Relaxed structures from a DFT study of these cases, among others:
- the reaction ZrBr3* + F* + HBr(g) → ZrBr4* + HF(g) at a top Zr atom (originally bonded to 6 F) on β-ZrF4(100)
- the reaction ZrBr4* → Zr vacancy + ZrBr4(g) at a top Zr atom (originally bonded to 6 F) on β-ZrF4(100)
- the reaction Zr* + 4 F* → Zr vacancy + ZrF4(g) at a top Zr atom (originally bonded to 6 F) on β-ZrF4(100)
- the reaction Zr* + 4 F* + 4 HBr(g) → Zr vacancy + ZrBr4(g) + 4 HF(g) at a top Zr atom (originally bonded to 6 F) on β-ZrF4(100)
- the etch reaction ZrF4(s) + 4 HBr(g) → ZrBr4(g) + 4 HF(g) of bulk ZrF4 (C2/c)
- the reaction ZrBr3* + F* + SiBr4(g) → ZrBr4* + SiFBr3(g) at a top Zr atom (originally bonded to 6 F) on β-ZrF4(100)
- the reaction Zr* + 4 F* + 4 SiBr4(g) → Zr vacancy + ZrBr4(g) + 4 SiFBr3(g) at a top Zr atom (originally bonded to 6 F) on β-ZrF4(100)
- a top Zr atom (originally bonded to 6 F) carrying 3 Br (the surface has 3 F fewer) on β-ZrF4(100)

They can include metastable forms and reference structures, such as a clean host or a free molecule. Learned potentials proposed many of the starting structures, and made any amorphous part.

A slab (Br4F124Zr32), relaxed in r2SCAN+rVV10 with the first 54 atoms held:
160
Lattice="12.5928 0 0 3.1541 12.1914 0 0 0 32.5" pbc="T T F"
F 8.293 0.229 6.013
F 3.203 1.425 6
F 3.574 6.325 6.014
F 11.076 7.521 6
F 10.513 4.226 6.604
F 6.764 6.041 6.618
F 5.794 10.322 6.604
F 14.638 12.137 6.618
F 1.495 4.386 6.896
F 9.369 10.482 6.896
F 5.878 0.895 7.079
F 13.751 6.991 7.079
F 4.005 3.724 7.285
F 11.879 9.819 7.285
Zr 4.113 1.719 7.613
Zr 2.83 5.574 7.57
Zr 11.987 7.815 7.613
Zr 10.704 11.67 7.57
F 10.845 2.102 8.087
F 6.126 8.197 8.088
F 8.74 5.354 8.188
F 4.021 11.45 8.188
F 11.486 5.972 8.32
F 6.767 12.068 8.32
F 4.787 5.819 8.4
F 12.66 11.915 8.4
Zr 11.532 0.152 8.48
Zr 10.416 4.125 8.471
Zr 6.812 6.248 8.48
Zr 5.697 10.221 8.471
F 7.436 0.999 9.049
F 2.662 2.151 9
F 2.717 7.094 9.049
F 10.536 8.247 9.001
F 0.376 1.393 9.327
F 5.309 2.244 9.284
F 8.855 3.015 9.265
F 12.305 3.808 9.312
F 6.688 4.335 9.289
F 8.249 7.488 9.327
F 13.182 8.34 9.285
F 4.135 9.111 9.265
F 7.586 9.904 9.312
F 14.561 10.431 9.289
F 2.225 4.56 9.396
F 10.1 10.656 9.396
F 10.72 0.757 10.428
Zr 7.088 2.545 10.386
Zr 1.327 2.974 10.4
F 10.132 5.055 10.414
F 6.001 6.853 10.428
Zr 2.369 8.641 10.386
Zr 9.201 9.069 10.4
F 5.413 11.15 10.414
F 6.238 0.944 11.436
F 14.044 7.076 11.435
F 10.999 9.452 11.441
F 1.82 1.19 11.475
F 8.646 1.646 11.492
F 3.075 3.338 11.508
F 5.624 3.498 11.541
F 8.034 4.046 11.462
F 13.389 4.687 11.476
F 9.712 7.29 11.46
F 3.915 7.72 11.488
F 3.316 10.133 11.478
F 8.658 10.732 11.547
F 12.277 2.467 11.554
F 7.566 8.552 11.576
F 13.504 9.558 11.578
F 12.207 0.082 12.342
Zr 9.382 5.379 12.349
F 7.497 6.187 12.346
Zr 10.605 1.459 12.361
F 10.295 3.484 12.402
Zr 5.886 7.558 12.369
F 5.573 9.58 12.385
Zr 4.652 11.483 12.355
F 5.12 5.682 12.779
F 11.394 5.687 12.793
F 6.639 11.788 12.782
F 12.963 11.777 12.759
F 4.613 1.783 13.055
F 2.716 5.193 13.105
Zr 13.418 5.992 13.134
F 10.565 11.292 13.108
Zr 8.662 12.081 13.144
Zr 4.307 3.817 13.17
Zr 12.161 9.912 13.172
F 12.459 7.89 13.271
F 13.193 3.98 13.831
F 10.378 8.97 13.819
F 2.2 7.395 13.905
F 1.434 0.655 14.023
F 6.882 1.203 14.024
F 9.281 1.76 13.983
F 11.796 1.836 14.05
F 8.599 4.276 14.021
F 9.34 6.691 13.983
F 4.592 7.894 13.984
F 2.744 2.809 14.105
F 6.197 3.585 14.077
F 7.103 7.924 14.098
F 14.115 9.794 14.071
F 8.304 10.207 14.087
F 3.938 10.429 14.067
F 4.765 0.285 15.049
Zr 0.96 2.38 15.1
Zr 7.805 2.664 15.123
F 4.164 4.636 15.105
F 12.882 6.137 15.112
Zr 8.878 8.416 15.094
Zr 3.075 8.825 15.125
F 12 10.58 15.137
F 10.695 7.653 15.882
F 12.034 3.526 15.962
F 13.869 8.287 16.15
F 2.537 1.447 16.233
F 9.492 3.082 16.19
F 3.441 7.001 16.167
F 4.868 9.138 16.191
F 8.308 0.831 16.256
F 6.123 2.195 16.289
F 1.855 3.908 16.257
F 9.756 9.934 16.256
F 7.345 4.309 16.394
F 8.363 6.833 16.417
F 7.432 9.133 16.423
F 2.673 10.201 16.622
Zr 4.457 1.119 17.008
F 11.144 5.508 17.006
Zr 12.348 7.176 17.019
Br 12.219 1.064 17.087
Zr 3.319 5.126 17.05
Zr 11.206 11.155 17.143
F 6.695 11.431 17.073
F 5.384 5.679 17.207
F 4.095 3.185 17.283
F 9.306 12.116 17.299
F 11.888 9.187 17.42
F 14.06 6.055 17.481
Zr 10.863 3.554 17.739
F 13.222 11.389 17.717
Zr 7.317 5.712 17.869
Zr 6.04 9.647 17.905
F 4.543 11.037 18.248
F 9.142 4.866 18.274
F 6.801 7.628 18.347
Zr 15.028 10.776 18.689
F 9.853 2.349 18.811
F 4.281 1.07 18.872
F 12.327 3.885 18.886
F 3.455 5.125 18.919
F 11.964 7.022 18.857
F 10.921 11.143 18.992
Br 3.959 8.435 19.165
F 7.082 10.064 19.41
F 6.791 5.048 19.54
Br 13.507 9.417 20.121
Br 12.27 0.25 20.489

A slab (Br4F124Zr32), relaxed in r2SCAN+rVV10 with the first 54 atoms held:
160
Lattice="12.5928 0 0 3.1541 12.1914 0 0 0 32.5" pbc="T T F"
F 8.293 0.229 6.013
F 3.203 1.425 6
F 3.574 6.325 6.014
F 11.076 7.521 6
F 10.513 4.226 6.604
F 6.764 6.041 6.618
F 5.794 10.322 6.604
F 14.638 12.137 6.618
F 1.495 4.386 6.896
F 9.369 10.482 6.896
F 5.878 0.895 7.079
F 13.751 6.991 7.079
F 4.005 3.724 7.285
F 11.879 9.819 7.285
Zr 4.113 1.719 7.613
Zr 2.83 5.574 7.57
Zr 11.987 7.815 7.613
Zr 10.704 11.67 7.57
F 10.845 2.102 8.087
F 6.126 8.197 8.088
F 8.74 5.354 8.188
F 4.021 11.45 8.188
F 11.486 5.972 8.32
F 6.767 12.068 8.32
F 4.787 5.819 8.4
F 12.66 11.915 8.4
Zr 11.532 0.152 8.48
Zr 10.416 4.125 8.471
Zr 6.812 6.248 8.48
Zr 5.697 10.221 8.471
F 7.436 0.999 9.049
F 2.662 2.151 9
F 2.717 7.094 9.049
F 10.536 8.247 9.001
F 0.376 1.393 9.327
F 5.309 2.244 9.284
F 8.855 3.015 9.265
F 12.305 3.808 9.312
F 6.688 4.335 9.289
F 8.249 7.488 9.327
F 13.182 8.34 9.285
F 4.135 9.111 9.265
F 7.586 9.904 9.312
F 14.561 10.431 9.289
F 2.225 4.56 9.396
F 10.1 10.656 9.396
F 10.72 0.757 10.428
Zr 7.088 2.545 10.386
Zr 1.327 2.974 10.4
F 10.132 5.055 10.414
F 6.001 6.853 10.428
Zr 2.369 8.641 10.386
Zr 9.201 9.069 10.4
F 5.413 11.15 10.414
F 14.062 7.038 11.402
F 9.69 7.275 11.438
F 6.242 0.966 11.459
F 1.823 1.199 11.487
F 8.652 1.647 11.484
F 3.081 3.358 11.52
F 5.62 3.507 11.531
F 8.033 4.044 11.462
F 13.407 4.647 11.534
F 3.916 7.737 11.488
F 10.971 9.411 11.476
F 3.315 10.152 11.457
F 8.634 10.75 11.522
F 12.281 2.464 11.575
F 7.559 8.554 11.564
F 13.516 9.559 11.582
Zr 4.652 11.471 12.349
F 12.216 0.098 12.356
Zr 10.599 1.459 12.36
F 10.295 3.478 12.413
Zr 9.374 5.378 12.351
F 7.472 6.175 12.367
Zr 5.885 7.563 12.374
F 5.572 9.589 12.388
F 12.974 11.778 12.713
F 5.078 5.688 12.766
F 11.391 5.682 12.774
F 6.64 11.798 12.769
F 10.561 11.281 13.006
F 4.644 1.791 13.094
Zr 13.407 6.027 13.133
Zr 4.335 3.818 13.177
F 2.673 5.158 13.226
F 12.455 7.896 13.156
Zr 12.162 9.933 13.18
Zr 8.669 12.07 13.152
F 2.202 7.448 13.835
F 9.354 6.751 13.917
F 9.265 1.745 13.973
F 6.262 3.557 14.039
F 13.056 4.009 13.96
F 8.613 4.302 14.036
F 4.596 7.896 13.987
F 10.519 8.974 14.024
F 8.372 10.183 14.047
F 3.877 10.411 14.036
F 1.444 0.616 14.051
F 6.886 1.112 14.134
F 11.789 1.796 14.112
F 2.725 2.788 14.061
F 7.101 7.983 14.062
F 14.035 9.795 14.148
F 4.658 0.242 15.041
Zr 0.988 2.371 15.04
F 4.226 4.547 15.126
F 12.831 6.264 15.077
Zr 8.865 8.388 15.127
F 11.961 10.859 15.059
Zr 7.836 2.662 15.169
Zr 3.059 8.808 15.15
F 10.493 7.418 16.046
F 9.626 3.169 16.093
F 3.471 6.925 16.095
F 6.032 2.19 16.231
F 1.815 3.983 16.151
F 8.071 6.767 16.206
F 13.954 8.208 16.176
F 4.849 9.16 16.184
F 9.706 9.947 16.247
F 2.347 1.436 16.318
F 8.327 0.941 16.367
F 7.418 9.153 16.433
F 12.211 2.668 16.481
F 7.36 4.195 16.502
F 2.66 10.241 16.63
F 11.595 5.123 16.937
Zr 4.417 1.093 16.99
F 11.879 9.202 16.994
Zr 3.308 5.107 17.054
Zr 12.311 7.13 17.092
Zr 11.196 11.157 17.084
F 6.599 11.441 17.091
F 3.984 3.127 17.254
F 5.376 5.616 17.275
F 9.297 12.132 17.266
F 14.047 6.024 17.538
F 13.196 11.345 17.768
Zr 10.743 3.451 17.929
Zr 7.341 5.711 17.885
Zr 6.032 9.614 17.925
F 9.249 5.107 18.091
F 4.454 10.969 18.317
F 6.921 7.642 18.374
F 9.189 2.564 18.602
F 11.166 7.012 18.593
Zr 14.994 10.638 18.742
F 4.315 1.053 18.858
Br 12.057 1.171 18.926
F 3.394 5.011 18.923
F 10.866 10.881 18.908
Br 4.064 8.241 19.065
Br 13.413 8.623 19.37
F 7.024 10.116 19.433
F 11.534 4.196 19.465
F 6.912 5.012 19.57
Br 15.319 10.837 21.21

A slab (Br4F124Zr32), relaxed in r2SCAN+rVV10 with the first 54 atoms held:
160
Lattice="12.5928 0 0 3.1541 12.1914 0 0 0 32.5" pbc="T T F"
F 8.293 0.229 6.013
F 3.203 1.425 6
F 3.574 6.325 6.014
F 11.076 7.521 6
F 10.513 4.226 6.604
F 6.764 6.041 6.618
F 5.794 10.322 6.604
F 14.638 12.137 6.618
F 1.495 4.386 6.896
F 9.369 10.482 6.896
F 5.878 0.895 7.079
F 13.751 6.991 7.079
F 4.005 3.724 7.285
F 11.879 9.819 7.285
Zr 4.113 1.719 7.613
Zr 2.83 5.574 7.57
Zr 11.987 7.815 7.613
Zr 10.704 11.67 7.57
F 10.845 2.102 8.087
F 6.126 8.197 8.088
F 8.74 5.354 8.188
F 4.021 11.45 8.188
F 11.486 5.972 8.32
F 6.767 12.068 8.32
F 4.787 5.819 8.4
F 12.66 11.915 8.4
Zr 11.532 0.152 8.48
Zr 10.416 4.125 8.471
Zr 6.812 6.248 8.48
Zr 5.697 10.221 8.471
F 7.436 0.999 9.049
F 2.662 2.151 9
F 2.717 7.094 9.049
F 10.536 8.247 9.001
F 0.376 1.393 9.327
F 5.309 2.244 9.284
F 8.855 3.015 9.265
F 12.305 3.808 9.312
F 6.688 4.335 9.289
F 8.249 7.488 9.327
F 13.182 8.34 9.285
F 4.135 9.111 9.265
F 7.586 9.904 9.312
F 14.561 10.431 9.289
F 2.225 4.56 9.396
F 10.1 10.656 9.396
F 10.72 0.757 10.428
Zr 7.088 2.545 10.386
Zr 1.327 2.974 10.4
F 10.132 5.055 10.414
F 6.001 6.853 10.428
Zr 2.369 8.641 10.386
Zr 9.201 9.069 10.4
F 5.413 11.15 10.414
F 14.06 7.039 11.402
F 9.689 7.274 11.438
F 6.242 0.966 11.459
F 1.824 1.201 11.487
F 8.653 1.647 11.484
F 3.082 3.361 11.52
F 5.62 3.508 11.531
F 8.033 4.043 11.463
F 13.408 4.646 11.535
F 3.916 7.737 11.488
F 10.973 9.409 11.472
F 3.315 10.151 11.457
F 8.633 10.749 11.523
F 12.28 2.464 11.575
F 7.558 8.553 11.564
F 13.517 9.559 11.584
Zr 4.653 11.471 12.349
F 12.218 0.099 12.352
Zr 10.599 1.459 12.359
F 10.295 3.478 12.414
Zr 9.374 5.378 12.351
F 7.471 6.174 12.367
Zr 5.885 7.563 12.374
F 5.573 9.59 12.39
F 12.978 11.779 12.714
F 5.078 5.687 12.767
F 11.391 5.682 12.774
F 6.64 11.8 12.766
F 10.563 11.284 12.995
F 4.645 1.791 13.092
Zr 13.407 6.027 13.134
Zr 4.335 3.818 13.176
F 2.672 5.158 13.23
F 12.453 7.896 13.161
Zr 12.161 9.935 13.178
Zr 8.669 12.071 13.151
F 2.204 7.453 13.829
F 9.353 6.75 13.917
F 9.263 1.746 13.974
F 6.264 3.553 14.037
F 13.055 4.005 13.957
F 8.614 4.301 14.037
F 4.599 7.896 13.988
F 10.511 8.978 14.013
F 3.874 10.41 14.034
F 1.444 0.614 14.052
F 6.885 1.106 14.141
F 11.788 1.792 14.112
F 2.724 2.786 14.058
F 7.104 7.983 14.062
F 8.371 10.19 14.052
F 14.03 9.797 14.151
F 4.652 0.247 15.04
Zr 0.988 2.371 15.038
F 4.229 4.541 15.126
F 12.841 6.259 15.077
Zr 8.867 8.388 15.127
Zr 3.058 8.808 15.149
F 11.951 10.862 15.055
Zr 7.836 2.661 15.169
F 10.508 7.421 16.03
F 9.625 3.169 16.096
F 1.816 3.982 16.149
F 3.472 6.921 16.09
F 6.033 2.192 16.235
F 8.085 6.769 16.214
F 13.958 8.206 16.175
F 4.846 9.159 16.186
F 2.346 1.436 16.318
F 9.706 9.94 16.252
F 8.329 0.941 16.37
F 7.416 9.152 16.43
F 12.209 2.674 16.478
F 7.359 4.198 16.5
F 2.659 10.242 16.626
F 11.593 5.127 16.94
Zr 4.415 1.094 16.988
F 11.886 9.207 16.988
Zr 3.308 5.106 17.053
Zr 12.311 7.133 17.096
Zr 11.195 11.158 17.083
F 6.597 11.44 17.089
F 3.982 3.126 17.258
F 5.376 5.616 17.275
F 9.295 12.129 17.258
F 14.047 6.021 17.538
F 13.197 11.344 17.773
Zr 10.745 3.45 17.929
Zr 7.341 5.711 17.885
Zr 6.032 9.614 17.923
F 9.247 5.098 18.097
F 4.454 10.969 18.319
F 6.916 7.642 18.371
F 9.198 2.556 18.606
F 11.145 7.025 18.582
Zr 14.993 10.637 18.739
F 4.318 1.048 18.856
Br 12.069 1.169 18.917
F 3.395 5.013 18.923
F 10.864 10.88 18.907
Br 4.061 8.244 19.065
Br 13.41 8.611 19.363
F 7.025 10.116 19.43
F 11.539 4.195 19.465
F 6.912 5.017 19.572
Br 15.292 10.834 21.21

A slab (Br4F124Zr32), relaxed in r2SCAN+rVV10 with the first 54 atoms held:
160
Lattice="12.5928 0 0 3.1541 12.1914 0 0 0 32.5" pbc="T T F"
F 8.293 0.229 6.013
F 3.203 1.425 6
F 3.574 6.325 6.014
F 11.076 7.521 6
F 10.513 4.226 6.604
F 6.764 6.041 6.618
F 5.794 10.322 6.604
F 14.638 12.137 6.618
F 1.495 4.386 6.896
F 9.369 10.482 6.896
F 5.878 0.895 7.079
F 13.751 6.991 7.079
F 4.005 3.724 7.285
F 11.879 9.819 7.285
Zr 4.113 1.719 7.613
Zr 2.83 5.574 7.57
Zr 11.987 7.815 7.613
Zr 10.704 11.67 7.57
F 10.845 2.102 8.087
F 6.126 8.197 8.088
F 8.74 5.354 8.188
F 4.021 11.45 8.188
F 11.486 5.972 8.32
F 6.767 12.068 8.32
F 4.787 5.819 8.4
F 12.66 11.915 8.4
Zr 11.532 0.152 8.48
Zr 10.416 4.125 8.471
Zr 6.812 6.248 8.48
Zr 5.697 10.221 8.471
F 7.436 0.999 9.049
F 2.662 2.151 9
F 2.717 7.094 9.049
F 10.536 8.247 9.001
F 0.376 1.393 9.327
F 5.309 2.244 9.284
F 8.855 3.015 9.265
F 12.305 3.808 9.312
F 6.688 4.335 9.289
F 8.249 7.488 9.327
F 13.182 8.34 9.285
F 4.135 9.111 9.265
F 7.586 9.904 9.312
F 14.561 10.431 9.289
F 2.225 4.56 9.396
F 10.1 10.656 9.396
F 10.72 0.757 10.428
Zr 7.088 2.545 10.386
Zr 1.327 2.974 10.4
F 10.132 5.055 10.414
F 6.001 6.853 10.428
Zr 2.369 8.641 10.386
Zr 9.201 9.069 10.4
F 5.413 11.15 10.414
F 1.838 1.186 11.418
F 14.091 7.05 11.435
F 6.191 0.965 11.462
F 8.636 1.639 11.492
F 12.281 2.455 11.541
F 3.091 3.336 11.499
F 8.028 4.052 11.452
F 9.713 7.306 11.454
F 3.928 7.746 11.527
F 7.545 8.568 11.546
F 10.992 9.438 11.467
F 3.314 10.149 11.465
F 8.695 10.734 11.541
F 5.61 3.468 11.569
F 13.388 4.631 11.567
F 13.512 9.593 11.559
Zr 9.386 5.395 12.336
F 7.506 6.198 12.321
Zr 4.67 11.499 12.346
F 12.215 0.099 12.374
Zr 10.618 1.474 12.371
F 10.299 3.498 12.359
Zr 5.897 7.558 12.367
F 5.565 9.585 12.423
F 5.111 5.7 12.81
F 11.387 5.701 12.793
F 6.696 11.768 12.753
F 12.976 11.785 12.784
F 2.709 5.21 13.11
F 12.496 7.895 13.122
Zr 12.166 9.91 13.134
F 10.576 11.274 13.099
F 4.592 1.772 13.237
Zr 4.278 3.808 13.193
Zr 13.402 5.978 13.178
Zr 8.688 12.079 13.172
F 1.564 0.665 13.904
F 2.224 7.383 13.932
F 6.931 1.246 13.981
F 9.314 1.827 13.976
F 11.835 1.948 14.028
F 2.622 2.894 14.044
F 8.611 4.337 13.978
F 9.378 6.752 13.972
F 7.118 7.932 14.046
F 10.544 8.938 14.034
F 8.382 10.128 14.012
F 3.871 10.43 14.043
F 6.209 3.622 14.057
F 4.644 7.932 14.076
F 14.068 9.759 14.132
F 13.083 4.173 14.152
Zr 7.812 2.75 15.106
F 4.17 4.606 15.135
F 12.832 6.474 15.134
Zr 8.854 8.406 15.147
Zr 3.095 8.806 15.088
F 11.984 10.709 15.098
F 4.97 0.123 15.165
Zr 0.963 2.249 15.224
F 0.3 0.685 16.094
F 9.568 3.255 16.1
F 8.349 0.923 16.174
F 2.753 1.48 16.171
F 3.545 7.027 16.195
F 10.557 7.571 16.199
F 6.142 2.174 16.251
F 7.337 4.393 16.302
F 8.119 6.833 16.272
F 7.267 9.208 16.296
F 9.732 9.992 16.278
F 1.891 3.878 16.372
F 14.055 8.532 16.351
F 4.428 9.573 16.412
F 12.141 3.016 16.572
Zr 11.302 11.242 16.975
Zr 4.551 1.107 17.082
Zr 3.364 5.117 17.09
F 11.62 5.338 17.055
Zr 12.419 7.274 17.092
F 13.435 11.438 17.082
F 6.684 11.483 17.238
F 4.18 3.185 17.366
F 5.409 5.65 17.369
F 11.874 9.315 17.442
F 14.133 6.169 17.458
F 9.505 12.121 17.507
Zr 10.647 3.672 17.881
Zr 7.384 5.685 17.964
Zr 6.046 9.583 17.996
F 9.426 5.473 18.084
F 10.79 1.603 18.204
F 7.035 7.723 18.297
F 4.629 8.596 18.777
F 11.847 11.71 18.846
Br 8.161 3.018 18.898
F 11.94 7.104 18.896
F 4.457 1.113 18.951
F 3.367 5.11 18.962
Br 4.125 11.879 18.959
Zr 14.131 11.832 19.054
F 11.571 3.917 19.492
F 7.018 10.14 19.5
Br 14.135 9.392 19.632
F 6.904 5.647 19.776
Br 10.567 0.634 21.279

A slab (Br4F124Zr32), relaxed in r2SCAN+rVV10 with the first 54 atoms held:
160
Lattice="12.5928 0 0 3.1541 12.1914 0 0 0 32.5" pbc="T T F"
F 8.293 0.229 6.013
F 3.203 1.425 6
F 3.574 6.325 6.014
F 11.076 7.521 6
F 10.513 4.226 6.604
F 6.764 6.041 6.618
F 5.794 10.322 6.604
F 14.638 12.137 6.618
F 1.495 4.386 6.896
F 9.369 10.482 6.896
F 5.878 0.895 7.079
F 13.751 6.991 7.079
F 4.005 3.724 7.285
F 11.879 9.819 7.285
Zr 4.113 1.719 7.613
Zr 2.83 5.574 7.57
Zr 11.987 7.815 7.613
Zr 10.704 11.67 7.57
F 10.845 2.102 8.087
F 6.126 8.197 8.088
F 8.74 5.354 8.188
F 4.021 11.45 8.188
F 11.486 5.972 8.32
F 6.767 12.068 8.32
F 4.787 5.819 8.4
F 12.66 11.915 8.4
Zr 11.532 0.152 8.48
Zr 10.416 4.125 8.471
Zr 6.812 6.248 8.48
Zr 5.697 10.221 8.471
F 7.436 0.999 9.049
F 2.662 2.151 9
F 2.717 7.094 9.049
F 10.536 8.247 9.001
F 0.376 1.393 9.327
F 5.309 2.244 9.284
F 8.855 3.015 9.265
F 12.305 3.808 9.312
F 6.688 4.335 9.289
F 8.249 7.488 9.327
F 13.182 8.34 9.285
F 4.135 9.111 9.265
F 7.586 9.904 9.312
F 14.561 10.431 9.289
F 2.225 4.56 9.396
F 10.1 10.656 9.396
F 10.72 0.757 10.428
Zr 7.088 2.545 10.386
Zr 1.327 2.974 10.4
F 10.132 5.055 10.414
F 6.001 6.853 10.428
Zr 2.369 8.641 10.386
Zr 9.201 9.069 10.4
F 5.413 11.15 10.414
F 14.09 7.041 11.424
F 9.707 7.277 11.442
F 3.299 10.166 11.448
F 6.232 0.977 11.484
F 1.826 1.203 11.488
F 8.652 1.633 11.478
F 3.111 3.351 11.475
F 5.624 3.503 11.532
F 8.036 4.03 11.478
F 3.91 7.745 11.506
F 10.955 9.427 11.49
F 13.484 9.576 11.534
F 8.647 10.762 11.53
F 12.283 2.457 11.583
F 13.425 4.632 11.557
F 7.574 8.548 11.551
Zr 9.388 5.38 12.345
F 5.585 9.585 12.322
Zr 4.653 11.47 12.342
F 12.208 0.103 12.384
Zr 10.595 1.455 12.366
F 10.295 3.472 12.4
F 7.494 6.173 12.363
Zr 5.881 7.568 12.38
F 11.409 5.666 12.749
F 12.963 11.782 12.746
F 5.09 5.69 12.778
F 6.64 11.793 12.797
Zr 4.323 3.818 13.147
F 12.454 7.877 13.09
F 10.57 11.276 13.079
F 4.633 1.794 13.159
F 2.69 5.171 13.175
Zr 13.422 6.037 13.152
Zr 12.172 9.913 13.163
Zr 8.668 12.061 13.174
F 2.637 2.806 13.942
F 9.421 6.726 13.936
F 9.248 1.763 13.97
F 6.277 3.598 14.029
F 13.028 4.055 14.021
F 2.172 7.39 13.983
F 4.636 7.931 14.026
F 7.138 7.987 14
F 14.027 9.742 14.049
F 8.421 10.167 14.039
F 3.961 10.394 13.987
F 1.425 0.623 14.057
F 6.86 1.144 14.133
F 11.779 1.841 14.14
F 8.663 4.306 14.065
F 10.576 8.933 14.082
Zr 0.995 2.377 15.033
F 4.672 0.193 15.096
F 4.179 4.477 15.097
F 12.723 6.304 15.086
Zr 8.855 8.343 15.131
F 11.977 10.778 15.137
Zr 7.813 2.705 15.155
Zr 3.089 8.902 15.231
F 1.834 3.963 16.149
F 8.002 6.716 16.103
F 2.431 1.466 16.239
F 5.986 2.226 16.239
F 9.663 3.038 16.155
F 3.479 7.01 16.215
F 10.477 7.456 16.204
F 15.264 10.458 16.243
F 8.221 0.949 16.322
F 13.881 8.331 16.265
F 7.403 9.149 16.293
F 9.739 9.9 16.265
F 7.483 4.186 16.533
F 4.796 9.184 16.463
F 12.267 2.593 16.605
Zr 4.405 1.12 17.011
Zr 3.368 5.131 17.047
F 11.461 5.205 17.023
Zr 12.353 7.194 17.049
Zr 11.15 11.181 17.016
F 5.399 5.489 17.143
F 6.471 11.51 17.232
F 9.276 12.074 17.251
F 3.944 3.126 17.376
F 14.05 6.043 17.43
F 11.851 9.25 17.407
F 13.135 11.568 17.424
Zr 10.819 3.465 17.884
Zr 7.399 5.768 17.966
Zr 6.214 9.602 18.011
F 6.296 7.558 18.229
F 9.15 4.415 18.414
F 10.185 1.68 18.59
F 8.765 6.932 18.612
Br 0.529 0.416 18.719
F 4.445 1.043 18.883
F 3.435 5.254 18.913
F 12.006 7.022 18.88
F 7.867 9.85 18.904
F 11.967 3.738 19.342
F 4.988 9.773 19.431
Zr 13.961 11.858 19.371
F 6.708 4.937 19.509
Br 11.133 11.539 19.616
Br 14.352 9.418 19.671
Br 10.717 0.532 21.693
